Relaxed structures from a DFT study of an N dangling bond (backed by two Si) near the interface of Si3N4 on the polar faces of GaN

They can include metastable forms and reference structures, such as a clean host or a free molecule. Learned potentials proposed many of the starting structures, and made any amorphous part.

A reaction's end (Ga75H22N146Si50, charge +1), relaxed in r2SCAN:
293
Lattice="11.4786 0 0 -0.4415 11.4701 0 -0.2932 -0.2245 23.9293" pbc="T T T"
H 7.227 10.329 0.018
N 10.169 1.242 0.451
N 0.011 6.66 0.523
N 9.171 4.403 0.701
N 6.993 1.969 0.793
N 3.846 2.723 0.843
N 0.762 3.591 0.845
N 6.125 4.986 0.764
N 10.541 9.653 0.822
N 4.308 11.093 0.779
N 1.69 0.455 0.911
N 3.05 5.788 0.851
N 8.296 7.363 0.932
N 5.259 8.086 0.896
N 2.16 8.873 0.864
N 7.421 10.411 1.006
Ga 8.732 2.496 1.275
Ga 9.232 10.985 1.335
Ga 0.401 1.704 1.388
Ga 5.697 3.176 1.421
Ga 10.94 4.884 1.432
Ga 4.743 6.271 1.42
Ga 1.777 7.038 1.367
Ga 10.122 7.863 1.371
Ga 6.532 0.28 1.46
Ga 3.389 0.915 1.479
Ga 2.59 4.099 1.475
Ga 7.834 5.567 1.474
Ga 3.917 9.347 1.51
Ga 0.837 10.195 1.451
Ga 6.99 8.626 1.565
N 8.793 2.511 3.279
N 10.962 4.845 3.344
N 1.686 7.097 3.349
N 10.1 7.857 3.322
N 9.216 10.949 3.308
N 6.532 0.204 3.406
N 3.48 0.957 3.421
N 0.35 1.757 3.354
N 5.655 3.268 3.374
N 2.57 4.011 3.411
N 7.87 5.557 3.386
N 4.81 6.324 3.384
N 3.908 9.372 3.423
N 0.812 10.134 3.399
N 6.999 8.621 3.465
Ga 1.683 0.467 4.004
Ga 10.088 1.246 4.009
Ga 7.009 2.002 3.974
Ga 3.902 2.745 4.04
Ga 0.802 3.523 4.01
Ga 9.206 4.276 3.992
Ga 6.096 5.038 4.028
Ga 3.02 5.816 3.992
Ga -0.056 6.613 4.027
Ga 8.345 7.343 4.027
Ga 2.122 8.866 4.037
Ga 10.523 9.657 3.996
Ga 7.453 10.435 4.017
Ga 5.227 8.089 4.065
Ga 4.345 11.164 4.071
N 7.005 1.992 5.938
N 9.212 4.28 5.938
N 10.525 9.654 5.948
N 1.686 0.466 5.97
N 10.091 1.23 5.966
N 3.9 2.751 5.985
N 0.807 3.519 5.96
N 6.111 5.038 5.965
N 3.019 5.812 5.951
N -0.069 6.589 5.968
N 8.34 7.35 5.963
N 5.225 8.1 5.995
N 2.128 8.88 5.979
N 7.451 10.419 5.964
N 4.341 11.164 6.009
Ga 6.558 0.213 6.608
Ga 3.445 0.972 6.629
Ga 0.378 1.739 6.632
Ga 8.76 2.498 6.593
Ga 5.671 3.25 6.599
Ga 2.575 4.031 6.607
Ga 10.976 4.795 6.597
Ga 7.88 5.559 6.569
Ga 4.781 6.305 6.605
Ga 1.709 7.091 6.602
Ga 10.099 7.883 6.609
Ga 7.001 8.63 6.583
Ga 3.893 9.375 6.62
Ga 0.807 10.158 6.628
Ga 9.212 10.917 6.619
N 8.757 2.5 8.542
N 5.666 3.24 8.547
N 10.99 4.793 8.547
N 7.877 5.569 8.503
N 4.786 6.292 8.549
N 1.715 7.092 8.54
N 6.994 8.63 8.523
N 6.546 0.197 8.565
N 3.444 0.971 8.581
N 0.388 1.731 8.602
N 2.576 4.022 8.562
N 10.106 7.908 8.555
N 3.891 9.359 8.556
N 0.816 10.154 8.598
N 9.212 10.912 8.575
Ga 9.201 4.304 9.128
Ga -0.056 6.604 9.139
Ga 8.331 7.358 9.123
Ga 5.233 8.085 9.144
Ga 10.085 1.23 9.196
Ga 6.991 1.981 9.19
Ga 3.897 2.753 9.216
Ga 0.831 3.516 9.242
Ga 6.126 5.021 9.158
Ga 3.012 5.804 9.199
Ga 2.132 8.862 9.224
Ga 7.442 10.398 9.189
Ga 4.316 11.144 9.176
Ga 1.707 0.447 9.288
Ga 10.545 9.683 9.284
N 8.341 7.378 11.038
N 10.064 1.242 11.134
N 9.193 4.34 11.051
N 6.139 4.986 11.108
N 3.004 5.802 11.144
N -0.062 6.636 11.059
N 5.246 8.047 11.081
N 4.274 11.094 11.112
N 6.991 1.958 11.158
N 3.897 2.756 11.171
N 0.825 3.525 11.239
N 2.145 8.833 11.181
N 7.429 10.392 11.156
N 1.722 0.431 11.277
N 10.555 9.744 11.316
Ga 10.957 4.866 11.641
Ga 6.475 0.151 11.708
Ga 8.772 2.561 11.689
Ga 7.867 5.623 11.709
Ga 4.795 6.252 11.703
Ga 10.088 7.9 11.724
Ga 6.997 8.588 11.706
Ga 3.932 9.283 11.748
Ga 5.67 3.219 11.772
Ga 1.675 7.049 11.809
Ga 3.497 0.967 11.858
Ga 0.348 1.711 11.852
Ga 2.603 4.05 11.911
Ga 9.126 10.998 11.86
Ga 0.927 10.104 12.004
H 0.198 1.508 13.389
N 6.088 -0.039 13.536
H 3.827 1.138 13.454
N 8.944 2.938 13.543
N 10.786 5.192 13.574
N 8.076 5.77 13.629
N 5.007 6.096 13.602
N 9.993 7.818 13.624
N 6.984 8.278 13.601
N 1.4 7.115 13.736
N 4.059 8.672 13.744
N 2.957 4.25 13.785
N 9.015 -0.02 13.922
N 5.577 3.128 13.859
H -0.018 4.527 13.985
N 1.563 9.804 13.957
H 6.549 3.366 14.091
Si 9.142 4.561 14.064
Si 8.401 7.409 14.143
H 4.263 9.612 14.12
Si -0.224 6.826 14.238
Si 5.495 7.601 14.194
Si 4.559 4.636 14.345
H 0.434 2.638 14.42
Si 5.562 1.304 14.543
Si 2.384 8.326 14.47
H 9.308 10.949 14.47
Si 6.947 11.158 14.602
Si 8.814 1.695 14.694
N 0.543 3.372 15.128
Si 2.173 3.869 15.238
Si 0.879 10.576 15.248
N 7.233 1.356 15.257
N 1.501 0.783 15.507
N 9.191 4.305 15.732
N 10.653 10.606 15.692
N 3.359 2.716 15.85
N 4.644 0.435 15.902
N 10.075 1.805 15.901
N 5.7 7.63 15.911
N 8.475 7.838 15.864
N 6.592 10.163 15.921
N -0.402 6.754 15.991
Si 10.598 3.424 16.137
N 4.707 4.817 16.082
N 2.808 8.032 16.164
Si -0.123 0.776 16.276
Si 3.007 1.154 16.278
H 9.04 5.1 16.336
N 1.957 5.222 16.358
Si 7.043 8.58 16.431
Si 9.817 7.561 16.89
Si 4.379 7.914 16.898
N 1.281 10.009 16.889
Si 5.277 10.857 16.906
H 6.408 2.047 17.043
Si 4.531 3.329 16.974
Si 0.497 5.693 17.077
Si 3.442 5.381 17.183
Si -0.365 10.174 17.31
N 4.259 9.567 17.528
N 11.056 4.163 17.586
Si 2.526 9.17 17.571
N 5.691 2.348 17.711
N 2.578 1.339 17.928
H 6.801 6.078 17.898
N -0.153 0.293 18.003
N 10.322 8.866 17.975
N 9.415 6.438 18.119
N 4.04 6.687 18.101
N 7.105 8.772 18.143
N 6.873 0.118 18.168
N 3.489 4.003 18.199
H 2.029 0.603 18.345
H 8.773 2.038 18.534
N 0.614 6.658 18.511
Si 7.952 5.973 18.806
Si 2.68 2.72 18.931
Si 7.393 10.36 18.869
Si 10.045 3.8 19.019
Si 5.919 1.269 19.14
N 9.607 2.137 19.111
N 8.352 4.401 19.328
Si 10.625 6.347 19.323
N 2.102 8.842 19.299
Si 10.379 0.648 19.433
N 9.009 10.616 19.521
Si 6.556 8.146 19.708
Si 10.188 9.283 19.657
Si 4.283 6.296 19.824
Si 1.552 7.277 19.811
N 4.996 -0.077 19.951
N 1.336 3.032 19.986
N 3.845 2.289 20.095
N 10.911 4.855 20.068
N 5.44 4.919 20.168
N 7.683 6.968 20.219
N 2.527 5.951 20.34
N 4.958 7.906 20.265
N 6.669 9.765 20.318
N 6.403 2.461 20.367
Si 7.13 3.999 20.441
N 2.166 0.319 20.526
N 10.299 7.624 20.497
N 0.008 9.929 20.517
Si 1.119 4.657 20.627
Si 1.746 10.057 20.578
Si 4.901 3.375 20.746
Si 3.8 0.741 20.793
Si 4.818 9.738 20.8
H -0.361 10.729 21.046
N 11.004 0.942 21.14
Si 1.149 1.601 21.064
N 0.167 7.313 21.188
Si 8.757 7.358 21.527
N 3.174 9.845 21.66
Si 7.306 10.116 21.909
N 8.385 0.3 22.144
N 7.353 4.276 22.175
N 0.76 4.883 22.333
N 8.329 8.793 22.269
N 4.508 3.64 22.402
N 9.487 5.99 22.389
N 5.567 10.14 22.405
H 7.581 0.833 22.498
N 4.088 0.932 22.474
Si 9.823 1.264 22.518
N 1.679 2.321 22.549
N 10.13 3.042 22.529
H 5.51 6.12 22.561
Si -0.272 6.224 22.649
H 0.572 10.031 22.702
Si 8.94 4.353 22.865
Si 5.778 4.719 22.948
Si 4.079 10.821 22.962
Si 3.439 2.403 23.055
Si 0.389 3.379 23.059
H 0.764 10.652 23.089
H 10.211 9.417 23.729
H 4.998 7.919 23.806
H 1.919 8.697 23.774
H 7.947 7.261 23.851

A reaction's end (Ga75H22N146Si50, charge +1), relaxed in HSE06:
293
Lattice="11.4786 0 0 -0.4415 11.4701 0 -0.2932 -0.2245 23.9293" pbc="T T T"
H 7.248 10.293 0.022
N 10.171 1.221 0.437
N 0.042 6.616 0.545
N 9.194 4.4 0.676
N 1.693 0.419 0.842
N 7.001 1.956 0.804
N 3.846 2.704 0.834
N 0.772 3.551 0.834
N 6.14 4.971 0.761
N 2.175 8.848 0.841
N 10.542 9.623 0.802
N 4.317 11.084 0.781
N 3.064 5.768 0.873
N 8.315 7.348 0.929
N 5.273 8.07 0.9
N 7.426 10.393 1.008
Ga 8.741 2.494 1.26
Ga 9.237 10.963 1.334
Ga 0.415 1.666 1.367
Ga 5.701 3.163 1.414
Ga 10.961 4.857 1.423
Ga 4.759 6.253 1.423
Ga 1.795 7.02 1.382
Ga 10.142 7.828 1.37
Ga 0.849 10.173 1.402
Ga 6.544 0.265 1.461
Ga 3.379 0.893 1.459
Ga 2.594 4.077 1.471
Ga 7.853 5.552 1.462
Ga 3.926 9.33 1.501
Ga 7.006 8.606 1.567
N 0.362 1.733 3.337
N 8.804 2.499 3.268
N 10.974 4.824 3.338
N 10.113 7.837 3.321
N 9.225 10.932 3.304
N 6.541 0.19 3.406
N 3.48 0.94 3.404
N 5.661 3.253 3.369
N 2.576 3.994 3.408
N 7.882 5.542 3.379
N 4.822 6.309 3.387
N 1.698 7.082 3.357
N 3.916 9.358 3.415
N 0.82 10.116 3.367
N 7.01 8.605 3.467
Ga 1.688 0.444 3.994
Ga 10.098 1.232 3.998
Ga 7.019 1.99 3.965
Ga 3.907 2.727 4.032
Ga 0.81 3.501 4.002
Ga 9.217 4.261 3.987
Ga 6.108 5.022 4.025
Ga 3.031 5.798 3.989
Ga -0.045 6.592 4.024
Ga 8.356 7.326 4.025
Ga 2.129 8.855 4.029
Ga 10.536 9.64 3.985
Ga 7.461 10.42 4.016
Ga 5.235 8.076 4.063
Ga 4.35 11.151 4.061
N 7.013 1.982 5.932
N 9.22 4.269 5.935
N 3.027 5.799 5.95
N 10.533 9.642 5.94
N 1.692 0.452 5.962
N 10.098 1.219 5.957
N 3.907 2.737 5.979
N 0.814 3.505 5.955
N 6.12 5.027 5.963
N -0.061 6.576 5.966
N 8.347 7.338 5.962
N 5.232 8.09 5.994
N 2.135 8.869 5.973
N 7.459 10.408 5.963
N 4.348 11.154 6.001
Ga 6.564 0.204 6.602
Ga 3.451 0.96 6.624
Ga 0.385 1.726 6.626
Ga 8.768 2.488 6.589
Ga 5.678 3.238 6.594
Ga 2.582 4.018 6.601
Ga 10.984 4.782 6.595
Ga 7.889 5.547 6.568
Ga 4.789 6.294 6.602
Ga 1.717 7.079 6.597
Ga 10.107 7.871 6.605
Ga 7.008 8.619 6.581
Ga 3.9 9.366 6.615
Ga 0.814 10.146 6.623
Ga 9.22 10.907 6.614
N 8.762 2.494 8.54
N 5.671 3.233 8.545
N 10.995 4.787 8.546
N 7.884 5.562 8.505
N 4.792 6.285 8.548
N 1.72 7.084 8.538
N 7 8.623 8.524
N 6.552 0.191 8.563
N 3.45 0.963 8.578
N 0.393 1.725 8.597
N 2.581 4.016 8.559
N 10.112 7.9 8.553
N 3.896 9.353 8.554
N 0.82 10.146 8.593
N 9.218 10.906 8.573
Ga 9.208 4.297 9.13
Ga -0.051 6.598 9.14
Ga 8.337 7.351 9.123
Ga 5.238 8.078 9.142
Ga 10.09 1.226 9.194
Ga 6.996 1.976 9.188
Ga 3.901 2.748 9.214
Ga 0.837 3.512 9.239
Ga 6.131 5.014 9.157
Ga 3.017 5.797 9.199
Ga 2.137 8.855 9.219
Ga 7.446 10.394 9.188
Ga 4.323 11.138 9.176
Ga 1.711 0.44 9.281
Ga 10.549 9.675 9.28
N 8.345 7.375 11.04
N 10.067 1.242 11.136
N 9.201 4.337 11.056
N 6.144 4.982 11.109
N 3.008 5.802 11.146
N -0.059 6.633 11.061
N 5.248 8.043 11.08
N 4.282 11.089 11.114
N 6.996 1.959 11.158
N 3.899 2.756 11.171
N 0.831 3.528 11.237
N 2.147 8.83 11.178
N 7.432 10.391 11.16
N 1.723 0.428 11.266
N 10.556 9.74 11.316
Ga 10.963 4.865 11.648
Ga 6.48 0.154 11.713
Ga 8.776 2.561 11.697
Ga 7.873 5.62 11.711
Ga 4.8 6.248 11.704
Ga 10.091 7.896 11.729
Ga 6.999 8.585 11.704
Ga 3.932 9.277 11.742
Ga 0.356 1.713 11.845
Ga 5.67 3.216 11.769
Ga 1.677 7.05 11.813
Ga 3.498 0.962 11.855
Ga 2.607 4.052 11.916
Ga 9.131 10.999 11.853
Ga 0.929 10.104 11.994
H 3.784 1.127 13.448
H 0.212 1.526 13.391
N 6.104 0.001 13.548
N 8.948 2.948 13.552
N 10.796 5.197 13.587
N 8.083 5.771 13.63
N 5.016 6.091 13.603
N 9.991 7.815 13.63
N 6.979 8.275 13.6
N 1.397 7.129 13.741
N 4.055 8.67 13.745
N 2.949 4.274 13.799
N 9.019 0.003 13.942
N 5.574 3.129 13.872
H -0.014 4.536 14.004
N 1.569 9.813 13.955
H 6.544 3.379 14.094
Si 9.154 4.569 14.073
Si 8.396 7.409 14.142
H 4.264 9.606 14.12
Si 5.491 7.6 14.191
Si -0.223 6.834 14.253
Si 4.553 4.641 14.354
H 0.448 2.664 14.455
Si 2.38 8.336 14.475
H 9.317 10.976 14.483
Si 5.593 1.333 14.564
Si 6.955 11.183 14.62
Si 8.832 1.715 14.713
N 0.555 3.394 15.163
Si 0.903 10.601 15.241
N 7.25 1.375 15.284
Si 2.177 3.909 15.265
N 1.529 0.805 15.507
N 9.203 4.324 15.742
N 10.676 10.657 15.666
N 4.651 0.463 15.898
N 10.098 1.837 15.917
N 3.366 2.745 15.851
N 5.687 7.646 15.908
N 8.463 7.854 15.856
N 6.582 10.176 15.928
N -0.392 6.785 16.01
N 4.703 4.834 16.09
Si 10.611 3.463 16.166
N 2.798 8.046 16.175
Si -0.089 0.816 16.264
Si 3.027 1.181 16.275
H 9.036 5.112 16.348
N 1.951 5.253 16.4
Si 7.031 8.588 16.427
Si 9.802 7.571 16.88
Si 4.371 7.931 16.899
N 1.282 10.03 16.89
Si 5.26 10.868 16.904
Si 4.534 3.344 16.978
H 6.398 2.039 17.054
Si 0.497 5.75 17.14
Si 3.445 5.396 17.199
Si -0.366 10.206 17.272
N 4.239 9.579 17.531
N 11.064 4.223 17.608
Si 2.508 9.172 17.588
N 5.681 2.351 17.714
N 2.591 1.354 17.923
H 6.803 6.073 17.857
N 10.302 8.924 17.925
N -0.142 0.308 18.008
N 9.398 6.448 18.099
N 4.053 6.704 18.105
N 7.091 8.773 18.149
N 6.827 0.124 18.166
N 3.504 4.009 18.206
H 2.049 0.611 18.333
H 8.725 2.169 18.648
N 0.612 6.751 18.575
Si 7.928 5.998 18.802
Si 2.679 2.732 18.926
Si 7.34 10.37 18.86
Si 10.059 3.905 19.038
Si 5.891 1.281 19.144
N 9.632 2.228 19.099
N 8.356 4.436 19.338
N 2.067 8.865 19.348
Si 10.347 0.72 19.387
Si 10.581 6.507 19.358
N 8.962 10.697 19.477
Si 10.017 9.306 19.577
Si 6.511 8.13 19.712
Si 4.289 6.273 19.818
Si 1.617 7.25 19.921
N 4.977 -0.082 19.957
N 1.309 3.031 19.959
N 3.817 2.284 20.113
N 10.936 4.98 20.072
N 5.436 4.902 20.174
N 2.58 5.862 20.277
N 7.52 6.878 20.253
N 9.925 7.8 20.315
N 4.907 7.927 20.266
N 6.652 9.758 20.315
N 6.396 2.476 20.357
Si 7.114 4.039 20.436
N 2.136 0.284 20.497
Si 1.13 4.659 20.618
Si 1.797 10.041 20.629
Si 3.778 0.73 20.793
Si 4.897 3.362 20.753
Si 4.81 9.738 20.806
N -0.086 9.914 20.776
Si 1.147 1.608 21.037
H -0.365 10.912 21.016
N 11.003 0.927 21.103
H -0.112 7.901 21.285
N 0.683 7.323 21.52
Si 8.703 7.373 21.474
H -0.379 9.435 21.623
N 3.168 9.856 21.703
Si 7.283 10.11 21.911
N 8.378 0.293 22.135
N 7.373 4.297 22.169
N 0.785 4.805 22.327
N 8.267 8.781 22.295
N 4.523 3.622 22.409
N 9.562 6.028 22.351
N 5.555 10.15 22.4
H 7.576 0.834 22.473
N 4.073 0.923 22.466
Si 9.809 1.258 22.519
N 1.684 2.282 22.528
N 10.134 3.021 22.511
H 5.497 6.104 22.56
Si -0.15 6.2 22.671
Si 8.977 4.387 22.836
Si 5.793 4.708 22.945
Si 3.438 2.393 23.048
Si 0.391 3.329 23.048
Si 4.081 10.829 22.972
H 10.136 9.373 23.717
H 7.975 7.263 23.85
H 5.016 7.895 23.812
H 1.942 8.623 23.752

A reaction's end (Ga75H22N146Si50, charge +1), relaxed in HSE06:
293
Lattice="11.4786 0 0 -0.4415 11.4701 0 -0.2932 -0.2245 23.9293" pbc="T T T"
H 7.229 10.329 0.017
N 10.174 1.245 0.45
N 0.013 6.663 0.515
N 9.176 4.407 0.696
N 6.999 1.971 0.811
N 3.85 2.725 0.838
N 0.767 3.593 0.839
N 6.13 4.988 0.76
N 10.545 9.655 0.825
N 4.314 11.092 0.772
N 1.694 0.455 0.919
N 3.053 5.79 0.869
N 8.302 7.367 0.932
N 5.264 8.088 0.902
N 2.164 8.876 0.869
N 7.425 10.411 1.003
Ga 8.738 2.499 1.275
Ga 9.234 10.986 1.335
Ga 0.407 1.707 1.385
Ga 5.7 3.18 1.42
Ga 10.945 4.887 1.425
Ga 4.749 6.273 1.423
Ga 1.778 7.041 1.367
Ga 10.127 7.865 1.373
Ga 6.538 0.279 1.462
Ga 3.396 0.916 1.474
Ga 2.593 4.098 1.475
Ga 7.838 5.571 1.47
Ga 3.922 9.349 1.511
Ga 0.84 10.197 1.456
Ga 6.996 8.628 1.569
N 8.798 2.514 3.279
N 10.965 4.847 3.338
N 10.104 7.858 3.324
N 9.219 10.951 3.308
N 6.536 0.204 3.408
N 3.485 0.958 3.417
N 0.353 1.759 3.352
N 5.658 3.27 3.373
N 2.573 4.011 3.41
N 7.874 5.559 3.384
N 4.815 6.325 3.387
N 1.688 7.099 3.35
N 3.912 9.374 3.424
N 0.815 10.135 3.403
N 7.004 8.623 3.467
Ga 1.688 0.47 4.001
Ga 10.092 1.248 4.008
Ga 7.013 2.004 3.97
Ga 3.906 2.746 4.039
Ga 0.805 3.525 4.008
Ga 9.21 4.278 3.99
Ga 6.101 5.039 4.029
Ga 3.023 5.817 3.988
Ga -0.053 6.613 4.027
Ga 8.349 7.343 4.028
Ga 2.126 8.867 4.038
Ga 10.526 9.658 3.997
Ga 7.457 10.436 4.019
Ga 5.231 8.091 4.066
Ga 4.349 11.165 4.072
N 7.008 1.993 5.936
N 9.216 4.282 5.937
N 3.022 5.813 5.949
N 10.527 9.654 5.949
N 1.69 0.467 5.968
N 10.094 1.23 5.965
N 3.904 2.751 5.984
N 0.81 3.521 5.958
N 6.115 5.039 5.965
N -0.066 6.59 5.968
N 8.343 7.35 5.964
N 5.229 8.101 5.996
N 2.132 8.88 5.98
N 7.455 10.42 5.966
N 4.345 11.165 6.009
Ga 6.561 0.214 6.607
Ga 3.449 0.973 6.628
Ga 0.382 1.74 6.629
Ga 8.763 2.499 6.591
Ga 5.675 3.25 6.597
Ga 2.578 4.031 6.604
Ga 10.979 4.796 6.597
Ga 7.884 5.559 6.57
Ga 4.784 6.306 6.604
Ga 1.713 7.09 6.601
Ga 10.102 7.883 6.609
Ga 7.004 8.63 6.584
Ga 3.897 9.375 6.62
Ga 0.811 10.159 6.625
Ga 9.215 10.918 6.619
N 8.759 2.501 8.541
N 5.669 3.24 8.546
N 10.992 4.794 8.546
N 7.88 5.569 8.505
N 4.789 6.292 8.549
N 1.717 7.091 8.54
N 6.997 8.63 8.525
N 6.549 0.197 8.565
N 3.448 0.97 8.58
N 0.391 1.731 8.598
N 2.579 4.023 8.56
N 10.108 7.907 8.556
N 3.894 9.358 8.557
N 0.818 10.152 8.595
N 9.214 10.912 8.576
Ga 9.204 4.304 9.128
Ga -0.054 6.604 9.139
Ga 8.333 7.357 9.123
Ga 5.236 8.084 9.145
Ga 10.088 1.231 9.192
Ga 6.993 1.982 9.188
Ga 3.9 2.753 9.214
Ga 0.835 3.517 9.238
Ga 6.128 5.02 9.158
Ga 3.015 5.803 9.199
Ga 2.135 8.862 9.221
Ga 7.444 10.399 9.19
Ga 4.32 11.144 9.177
Ga 1.709 0.446 9.282
Ga 10.547 9.683 9.282
N 8.343 7.377 11.039
N 10.066 1.242 11.131
N 9.197 4.339 11.052
N 6.142 4.983 11.109
N 3.007 5.803 11.145
N -0.06 6.635 11.059
N 5.249 8.045 11.083
N 4.28 11.09 11.113
N 6.993 1.959 11.156
N 3.9 2.756 11.168
N 0.83 3.527 11.234
N 2.147 8.832 11.18
N 7.43 10.392 11.16
N 1.723 0.428 11.267
N 10.555 9.742 11.316
Ga 10.961 4.865 11.639
Ga 6.477 0.155 11.711
Ga 8.775 2.56 11.688
Ga 7.871 5.622 11.709
Ga 4.799 6.249 11.705
Ga 10.089 7.898 11.724
Ga 6.999 8.586 11.708
Ga 3.933 9.279 11.744
Ga 0.354 1.712 11.841
Ga 5.669 3.217 11.77
Ga 1.676 7.051 11.809
Ga 3.497 0.964 11.855
Ga 2.608 4.05 11.909
Ga 9.129 11 11.853
Ga 0.929 10.105 11.998
H 3.789 1.127 13.45
H 0.208 1.508 13.385
N 6.097 -0.011 13.543
N 8.949 2.938 13.542
N 10.794 5.189 13.574
N 8.083 5.766 13.628
N 5.014 6.087 13.604
N 9.991 7.812 13.624
N 6.984 8.271 13.604
N 1.397 7.122 13.735
N 4.059 8.666 13.743
N 2.958 4.254 13.786
N 9.019 -0.01 13.929
N 5.577 3.122 13.869
H -0.016 4.527 13.99
N 1.563 9.805 13.958
H 6.547 3.367 14.094
Si 9.152 4.561 14.06
Si 8.401 7.402 14.144
H 4.266 9.602 14.121
Si -0.225 6.825 14.237
Si 5.495 7.594 14.193
H 0.447 2.638 14.432
Si 4.556 4.632 14.35
Si 2.383 8.33 14.469
H 9.31 10.961 14.477
Si 5.586 1.322 14.562
Si 6.953 11.172 14.608
Si 8.828 1.701 14.698
N 0.553 3.375 15.134
Si 2.18 3.879 15.244
N 7.248 1.364 15.271
Si 0.887 10.578 15.251
N 1.511 0.785 15.514
N 9.2 4.303 15.727
N 10.664 10.614 15.693
N 3.365 2.726 15.85
N 4.655 0.453 15.904
N 10.091 1.81 15.901
N 5.701 7.634 15.909
N 8.476 7.839 15.864
N 6.594 10.169 15.92
N -0.405 6.754 15.988
Si 10.607 3.429 16.135
N 4.701 4.822 16.086
N 2.812 8.036 16.164
Si -0.109 0.78 16.279
Si 3.016 1.164 16.279
H 9.047 5.094 16.332
N 1.955 5.226 16.365
Si 7.043 8.585 16.424
Si 9.819 7.563 16.888
Si 4.382 7.922 16.895
N 1.284 10.011 16.889
Si 5.283 10.865 16.907
H 6.402 2.045 17.046
Si 4.529 3.335 16.979
Si 0.49 5.696 17.077
Si 3.439 5.388 17.186
Si -0.36 10.178 17.31
N 4.258 9.573 17.519
N 11.052 4.174 17.585
Si 2.529 9.17 17.567
N 5.686 2.349 17.712
N 2.581 1.352 17.926
H 6.8 6.09 17.905
N -0.146 0.294 18.003
N 10.325 8.868 17.973
N 9.418 6.44 18.117
N 4.039 6.696 18.1
N 7.105 8.781 18.138
N 6.868 0.125 18.168
N 3.495 4.012 18.206
H 2.03 0.616 18.34
H 8.779 2.044 18.544
N 0.612 6.664 18.507
Si 7.956 5.981 18.807
Si 2.689 2.725 18.935
Si 7.393 10.366 18.863
Si 10.048 3.81 19.017
Si 5.91 1.28 19.14
N 9.62 2.145 19.107
N 8.357 4.41 19.331
Si 10.626 6.353 19.32
N 2.102 8.846 19.296
Si 10.387 0.652 19.434
N 9.013 10.62 19.515
Si 6.56 8.152 19.702
Si 10.193 9.288 19.652
Si 4.283 6.305 19.819
Si 1.547 7.283 19.806
N 5.003 -0.072 19.949
N 1.347 3.043 19.988
N 3.857 2.285 20.091
N 10.918 4.862 20.065
N 5.441 4.927 20.176
N 7.689 6.977 20.215
N 2.524 5.96 20.334
N 4.962 7.915 20.259
N 6.673 9.77 20.312
N 6.405 2.475 20.36
Si 7.128 4.014 20.439
N 2.169 0.327 20.518
N 10.313 7.629 20.499
N 0.015 9.936 20.512
Si 1.125 4.669 20.623
Si 1.753 10.066 20.568
Si 4.906 3.377 20.746
Si 3.803 0.737 20.795
Si 4.827 9.748 20.793
H -0.353 10.735 21.04
N 11.012 0.949 21.14
Si 1.156 1.612 21.06
N 0.155 7.317 21.175
Si 8.763 7.364 21.519
N 3.184 9.865 21.646
Si 7.316 10.119 21.9
N 8.398 0.299 22.145
N 7.357 4.282 22.172
N 0.762 4.889 22.327
N 8.332 8.795 22.262
N 4.513 3.639 22.4
N 9.488 5.995 22.383
N 5.576 10.146 22.395
H 7.591 0.835 22.483
N 4.089 0.935 22.473
Si 9.833 1.267 22.521
N 1.685 2.328 22.545
N 10.135 3.045 22.531
H 5.506 6.118 22.558
Si -0.274 6.225 22.64
H 0.6 10.032 22.697
Si 8.944 4.356 22.862
Si 5.782 4.719 22.943
Si 4.088 10.826 22.954
Si 3.442 2.406 23.051
Si 0.392 3.384 23.053
H 0.785 10.653 23.09
H 10.219 9.421 23.736
H 5.005 7.919 23.815
H 1.921 8.705 23.782
H 7.958 7.268 23.853
